Relaxed structures: Ni(001) on Al2O3(11−20) (corundum structure)

The metal film is strained to fit the substrate, and the learned potential PET-MAD placed it. DFT then relaxed the substrate's upper half and the film's two nearest planes, with the rest of the film rigid.

The substrate's slab alone (32 Al and 48 O atoms), relaxed in r2SCAN+rVV10:
80
Lattice="-6.9858 0 0 -1.0413 -10.1879 0 0 0 26.7434" pbc="T T F"
O -2.269 -5.097 5.5
O -1.748 -0.003 5.5
O -5.045 -8.379 5.752
O -6.997 -6.903 5.753
O -4.524 -3.285 5.752
O -6.476 -1.809 5.753
Al -3.434 -8.861 6.387
Al -1.623 -6.426 6.388
Al -2.913 -3.767 6.387
Al -1.103 -1.332 6.388
Al -6.782 -8.582 6.475
Al -5.259 -6.702 6.476
Al -6.262 -3.488 6.475
Al -4.738 -1.608 6.476
O -1.558 -8.411 7.044
O -3.499 -6.872 7.046
O -1.038 -3.317 7.044
O -2.978 -1.778 7.046
O -5.76 -5.094 7.277
O -5.24 0 7.277
O -6.021 -7.641 7.971
O -5.501 -2.547 7.971
O -3.785 -9.427 8.097
O -1.271 -5.855 8.097
O -3.264 -4.333 8.097
O -0.75 -0.761 8.097
Al -5.447 -9.167 8.821
Al -1.98 -9.124 8.76
Al -3.076 -6.158 8.76
Al -6.594 -6.115 8.82
Al -4.927 -4.073 8.821
Al -1.46 -4.03 8.76
Al -2.555 -1.064 8.76
Al -6.073 -1.021 8.82
O -7.271 -9.407 9.521
O -4.769 -5.874 9.521
O -6.751 -4.314 9.521
O -4.249 -0.78 9.521
O -2.527 -7.641 9.713
O -2.007 -2.547 9.713
O -2.267 -5.094 10.282
O -1.747 0 10.282
O -5.031 -8.428 10.479
O -7.011 -6.854 10.479
O -4.51 -3.334 10.479
O -6.49 -1.76 10.479
Al -6.854 -8.664 11.158
Al -3.334 -8.706 11.224
Al -5.187 -6.618 11.157
Al -1.721 -6.577 11.224
Al -6.334 -3.57 11.158
Al -2.814 -3.612 11.224
Al -4.666 -1.524 11.157
Al -1.201 -1.483 11.224
O -1.532 -8.403 11.88
O -3.523 -6.88 11.88
O -1.011 -3.309 11.88
O -3.003 -1.786 11.88
O -5.76 -5.094 12.009
O -5.24 0 12.009
O -6.021 -7.641 12.713
O -5.5 -2.548 12.713
O -3.757 -9.419 12.938
O -1.299 -5.864 12.94
O -3.237 -4.325 12.938
O -0.778 -0.77 12.94
Al -5.519 -9.247 13.506
Al -6.522 -6.036 13.507
Al -4.998 -4.154 13.506
Al -6.001 -0.942 13.507
Al -1.883 -8.974 13.594
Al -3.172 -6.311 13.595
Al -1.362 -3.88 13.594
Al -2.651 -1.217 13.595
O -7.258 -9.453 14.23
O -4.782 -5.83 14.23
O -6.737 -4.359 14.23
O -4.262 -0.736 14.23
O -2.528 -7.642 14.48
O -2.007 -2.549 14.48

The strained film alone (48 Ni atoms), relaxed in r2SCAN+rVV10:
48
Lattice="-6.9858 0 0 -1.0413 -10.1879 0 0 0 26.7434" pbc="T T F"
Ni -5.734 -9.055 16.713
Ni -2.241 -9.055 16.713
Ni -7.307 -7.357 16.713
Ni -3.814 -7.357 16.713
Ni -5.387 -5.659 16.713
Ni -1.894 -5.659 16.713
Ni -6.96 -3.961 16.713
Ni -3.467 -3.961 16.713
Ni -5.04 -2.263 16.713
Ni -1.547 -2.263 16.713
Ni -6.613 -0.565 16.713
Ni -3.12 -0.565 16.713
Ni -7.481 -9.056 18.395
Ni -3.988 -9.056 18.395
Ni -5.561 -7.358 18.395
Ni -2.068 -7.358 18.395
Ni -7.134 -5.66 18.395
Ni -3.641 -5.66 18.395
Ni -5.214 -3.962 18.395
Ni -1.721 -3.962 18.395
Ni -6.787 -2.264 18.395
Ni -3.294 -2.264 18.395
Ni -4.867 -0.566 18.395
Ni -1.374 -0.566 18.395
Ni -5.735 -9.056 20.164
Ni -2.242 -9.056 20.164
Ni -7.308 -7.358 20.164
Ni -3.815 -7.358 20.164
Ni -5.388 -5.66 20.164
Ni -1.895 -5.66 20.164
Ni -6.961 -3.962 20.164
Ni -3.468 -3.962 20.164
Ni -5.041 -2.264 20.164
Ni -1.548 -2.264 20.164
Ni -6.614 -0.566 20.164
Ni -3.121 -0.566 20.164
Ni -7.481 -9.056 21.897
Ni -3.989 -9.056 21.897
Ni -5.561 -7.358 21.897
Ni -2.069 -7.358 21.897
Ni -7.134 -5.66 21.897
Ni -3.641 -5.66 21.897
Ni -5.214 -3.962 21.897
Ni -1.721 -3.962 21.897
Ni -6.787 -2.264 21.897
Ni -3.294 -2.264 21.897
Ni -4.867 -0.566 21.897
Ni -1.374 -0.566 21.897
